Crystal record: CsSr2BiI2 (P-6m2)

This crystal was derived from RbSr2AsI2 (P-6m2; itself a randomly generated crystal) by replacing Rb by Cs, then replacing As by Bi.

Method
Structure relaxed by PBEsol in the program VASP. Also run on that structure: G0W0@PBE (ABINIT) and the hybrid HSE06@PBE (GPAW). Relaxed separately: the machine-learned potential SevenNet-0.

Computing times, on virtual CPUs of a shared server
Method | k-points | One run
PBEsol (VASP) | 7×7×2 | not given
HSE06@PBE (GPAW) | 4×4×1 | 72 s on 2 CPUs
G0W0@PBE (ABINIT) | 3×3×1 | not given
SevenNet-0 | n/a | under 1 s on 1 CPU
One run is the wall time to compute the 6-atom cell from scratch, at fixed geometry with those k-points, plus any analysis of its bands, orbitals and charges, which differs between methods.

The G0W0@PBE gap is rough, as its k-mesh is coarse. Spin-orbit coupling is left out of the properties listed below, though the crystal holds Bi and I. The formation energy's elemental references include the I2 molecule.

Properties
Property | Method and value
Band gap (eV) | PBEsol gives 0.34, G0W0@PBE gives 0.82, HSE06@PBE gives 0.88
Formation energy (eV/atom) | PBEsol gives −1.375, SevenNet-0 gives −1.400
Volume per atom (Å³) | PBEsol gives 43.89, SevenNet-0 gives 51.39
Bulk modulus (GPa) | PBEsol gives 19, SevenNet-0 gives 22
Harmonic-mean electron mass (m_e) | PBEsol gives 0.148
Harmonic-mean hole mass (m_e) | PBEsol gives 0.67
Shear modulus (GPa) | PBEsol gives 10, SevenNet-0 gives 9
Highest TO phonon at Γ (cm⁻¹) | PBEsol gives 148, SevenNet-0 gives 113

In PBEsol the gap is nearly direct; the valence edge is mainly Bi p and Sr d. mBJ in the program VASP has no result, as it failed a test of convergence.

Stability
At 0 K, PBEsol finds no imaginary vibration at the zone centre.

Structure
The crystal is hexagonal (P-6m2). Its primitive cell in extended XYZ format, in Å:
6
Lattice="4.7963 0 0 -2.3982 4.1537 0 0 0 13.2176" pbc="T T T"
Bi 0 0 0
Cs 0 2.769 6.609
Sr 0 2.769 11.387
Sr 0 2.769 1.83
I 2.398 1.385 4.063
I 2.398 1.385 9.155

Cs has 6 I at 3.76 Å.